Relaxed structures from a DFT study of the reaction S (adatom) + Si (top layer) → S (top layer) + Si (adatom) (an adatom's exchange into the top layer) on clean Si(001)-2×1

They can include metastable forms and reference structures, such as a clean host or a free molecule. Learned potentials proposed many of the starting structures, and made any amorphous part.

A slab (H32SSi112), relaxed in r2SCAN+rVV10 with the first 64 atoms held:
145
Lattice="15.3748 0 0 0 15.3748 0 0 0 25" pbc="T T F"
H 1.922 0.789 6
H 5.766 0.789 6
H 9.609 0.789 6
H 13.453 0.789 6
H 1.922 3.055 6
H 5.766 3.055 6
H 9.609 3.055 6
H 13.453 3.055 6
H 1.922 4.633 6
H 5.766 4.633 6
H 9.609 4.633 6
H 13.453 4.633 6
H 1.922 6.899 6
H 5.766 6.899 6
H 9.609 6.899 6
H 13.453 6.899 6
H 1.922 8.476 6
H 5.766 8.476 6
H 9.609 8.476 6
H 13.453 8.476 6
H 1.922 10.742 6
H 5.766 10.742 6
H 9.609 10.742 6
H 13.453 10.742 6
H 1.922 12.32 6
H 5.766 12.32 6
H 9.609 12.32 6
H 13.453 12.32 6
H 1.922 14.586 6
H 5.766 14.586 6
H 9.609 14.586 6
H 13.453 14.586 6
Si 1.922 1.922 6.968
Si 5.766 1.922 6.968
Si 9.609 1.922 6.968
Si 13.453 1.922 6.968
Si 1.922 5.766 6.968
Si 5.766 5.766 6.968
Si 9.609 5.766 6.968
Si 13.453 5.766 6.968
Si 1.922 9.609 6.968
Si 5.766 9.609 6.968
Si 9.609 9.609 6.968
Si 13.453 9.609 6.968
Si 1.922 13.453 6.968
Si 5.766 13.453 6.968
Si 9.609 13.453 6.968
Si 13.453 13.453 6.968
Si 0 1.922 8.327
Si 3.844 1.922 8.327
Si 7.687 1.922 8.327
Si 11.531 1.922 8.327
Si 0 5.766 8.327
Si 3.844 5.766 8.327
Si 7.687 5.766 8.327
Si 11.531 5.766 8.327
Si 0 9.609 8.327
Si 3.844 9.609 8.327
Si 7.687 9.609 8.327
Si 11.531 9.609 8.327
Si 0 13.453 8.327
Si 3.844 13.453 8.327
Si 7.687 13.453 8.327
Si 11.531 13.453 8.327
Si 3.902 0.003 9.677
Si 7.669 0.003 9.679
Si 11.592 0.001 9.682
Si 15.357 0.002 9.683
Si 3.861 3.844 9.688
Si 7.625 3.844 9.684
Si 11.546 3.843 9.688
Si 15.31 3.844 9.682
Si 3.902 7.684 9.677
Si 7.669 7.684 9.679
Si 11.592 7.686 9.682
Si 15.357 7.686 9.683
Si 3.862 11.531 9.688
Si 7.643 11.531 9.691
Si 11.548 11.531 9.69
Si 15.309 11.531 9.685
Si 1.952 0.002 10.938
Si 9.633 0.003 10.936
Si 1.89 3.844 10.94
Si 9.577 3.843 10.948
Si 1.951 7.686 10.938
Si 9.633 7.684 10.936
Si 1.891 11.531 10.941
Si 9.592 11.531 10.971
Si 5.789 0.012 11.127
Si 13.482 0.002 11.137
Si 5.74 3.844 11.146
Si 13.425 3.843 11.142
Si 5.789 7.675 11.128
Si 13.482 7.685 11.137
Si 5.748 11.53 11.139
Si 13.425 11.531 11.151
Si 1.925 1.922 12.267
Si 9.617 1.919 12.272
Si 1.923 5.766 12.267
Si 9.615 5.767 12.271
Si 1.922 9.607 12.266
Si 9.646 9.59 12.277
Si 1.922 13.455 12.265
Si 9.646 13.472 12.276
Si 13.456 1.922 12.55
Si 13.456 5.765 12.55
Si 5.744 9.594 12.529
Si 5.743 13.468 12.529
Si 5.77 1.921 12.555
Si 5.769 5.766 12.556
Si 13.452 9.596 12.551
Si 13.452 13.466 12.552
Si 3.74 1.814 13.804
Si 11.433 1.816 13.811
Si 0.11 2.028 13.803
Si 7.8 2.044 13.813
Si 7.8 5.644 13.814
Si 0.109 5.657 13.805
Si 3.738 5.875 13.803
Si 11.432 5.868 13.808
Si 3.732 9.496 13.804
Si 11.43 9.484 13.808
Si 7.775 9.581 13.766
Si 0.107 9.712 13.799
Si 0.107 13.349 13.799
Si 7.774 13.48 13.765
Si 3.732 13.568 13.803
Si 11.429 13.579 13.808
Si 1 0 14.535
Si 2.853 3.844 14.534
Si 10.544 3.843 14.537
Si 0.997 7.686 14.537
Si 2.859 11.532 14.533
Si 8.747 0.061 14.561
Si 8.748 7.626 14.563
Si 8.545 11.531 14.799
Si 10.851 11.531 14.805
Si 0.636 11.531 15.249
Si 3.222 0.003 15.27
Si 10.956 0.011 15.293
Si 0.631 3.842 15.264
Si 8.321 3.843 15.276
Si 3.221 7.685 15.271
Si 10.959 7.675 15.29
S 9.658 11.531 16.639

A slab (H32SSi112), relaxed in r2SCAN+rVV10 with the first 64 atoms held:
145
Lattice="15.3748 0 0 0 15.3748 0 0 0 25" pbc="T T F"
H 1.922 0.789 6
H 5.766 0.789 6
H 9.609 0.789 6
H 13.453 0.789 6
H 1.922 3.055 6
H 5.766 3.055 6
H 9.609 3.055 6
H 13.453 3.055 6
H 1.922 4.633 6
H 5.766 4.633 6
H 9.609 4.633 6
H 13.453 4.633 6
H 1.922 6.899 6
H 5.766 6.899 6
H 9.609 6.899 6
H 13.453 6.899 6
H 1.922 8.476 6
H 5.766 8.476 6
H 9.609 8.476 6
H 13.453 8.476 6
H 1.922 10.742 6
H 5.766 10.742 6
H 9.609 10.742 6
H 13.453 10.742 6
H 1.922 12.32 6
H 5.766 12.32 6
H 9.609 12.32 6
H 13.453 12.32 6
H 1.922 14.586 6
H 5.766 14.586 6
H 9.609 14.586 6
H 13.453 14.586 6
Si 1.922 1.922 6.968
Si 5.766 1.922 6.968
Si 9.609 1.922 6.968
Si 13.453 1.922 6.968
Si 1.922 5.766 6.968
Si 5.766 5.766 6.968
Si 9.609 5.766 6.968
Si 13.453 5.766 6.968
Si 1.922 9.609 6.968
Si 5.766 9.609 6.968
Si 9.609 9.609 6.968
Si 13.453 9.609 6.968
Si 1.922 13.453 6.968
Si 5.766 13.453 6.968
Si 9.609 13.453 6.968
Si 13.453 13.453 6.968
Si 0 1.922 8.327
Si 3.844 1.922 8.327
Si 7.687 1.922 8.327
Si 11.531 1.922 8.327
Si 0 5.766 8.327
Si 3.844 5.766 8.327
Si 7.687 5.766 8.327
Si 11.531 5.766 8.327
Si 0 9.609 8.327
Si 3.844 9.609 8.327
Si 7.687 9.609 8.327
Si 11.531 9.609 8.327
Si 0 13.453 8.327
Si 3.844 13.453 8.327
Si 7.687 13.453 8.327
Si 11.531 13.453 8.327
Si 3.911 0 9.687
Si 7.677 0.005 9.679
Si 11.574 0.008 9.669
Si 3.852 3.84 9.7
Si 7.635 3.845 9.685
Si 11.563 3.839 9.699
Si 15.32 3.841 9.695
Si 3.891 7.695 9.699
Si 7.668 7.685 9.683
Si 11.587 7.69 9.69
Si 15.351 7.696 9.696
Si 3.862 11.528 9.682
Si 7.615 11.529 9.659
Si 11.535 11.521 9.653
Si 15.33 11.531 9.669
Si 15.365 15.37 9.694
Si 1.901 11.548 10.949
Si 9.57 11.531 10.896
Si 1.964 0.015 10.964
Si 9.635 0.008 10.951
Si 1.886 3.822 10.982
Si 9.591 3.842 10.951
Si 1.933 7.708 10.981
Si 9.63 7.682 10.951
Si 5.812 0.013 11.133
Si 13.451 0.025 11.107
Si 5.748 3.846 11.14
Si 5.796 7.684 11.141
Si 5.747 11.531 11.123
Si 13.419 11.499 11.069
Si 13.443 3.819 11.173
Si 13.472 7.685 11.159
Si 9.587 9.632 12.226
Si 9.608 13.431 12.224
Si 1.904 1.904 12.337
Si 9.625 1.924 12.289
Si 1.917 5.769 12.284
Si 9.615 5.763 12.282
Si 1.895 9.658 12.318
Si 2 13.456 12.281
Si 13.386 13.424 12.404
Si 5.801 9.615 12.532
Si 13.437 9.637 12.548
Si 5.837 13.452 12.512
Si 5.785 1.932 12.552
Si 13.494 1.887 12.604
Si 5.774 5.766 12.559
Si 13.457 5.759 12.566
Si 0.029 13.448 13.563
Si 11.36 9.59 13.712
Si 11.391 13.472 13.702
Si 3.766 1.817 13.808
Si 11.448 1.779 13.82
Si 7.809 2.028 13.82
Si 0.107 5.636 13.826
Si 7.803 5.658 13.819
Si 3.736 5.862 13.8
Si 11.431 5.893 13.815
Si 3.777 9.517 13.792
Si 7.826 9.74 13.797
Si 7.848 13.329 13.785
Si 3.849 13.62 13.785
Si 0.145 1.858 13.91
Si 0.055 9.731 13.868
Si 2.865 3.826 14.546
Si 8.684 7.701 14.507
Si 3.046 11.593 14.504
Si 8.705 15.364 14.504
Si 10.567 3.833 14.572
Si 0.971 7.684 14.57
S 10.945 11.533 14.855
Si 0.75 11.695 15.046
Si 0.942 15.223 14.99
Si 0.651 3.794 15.238
Si 3.206 7.7 15.223
Si 10.9 7.776 15.197
Si 10.923 15.273 15.199
Si 3.322 0.002 15.283
Si 8.34 3.843 15.264
Si 8.54 11.537 15.284
Si 14.917 13.561 15.914
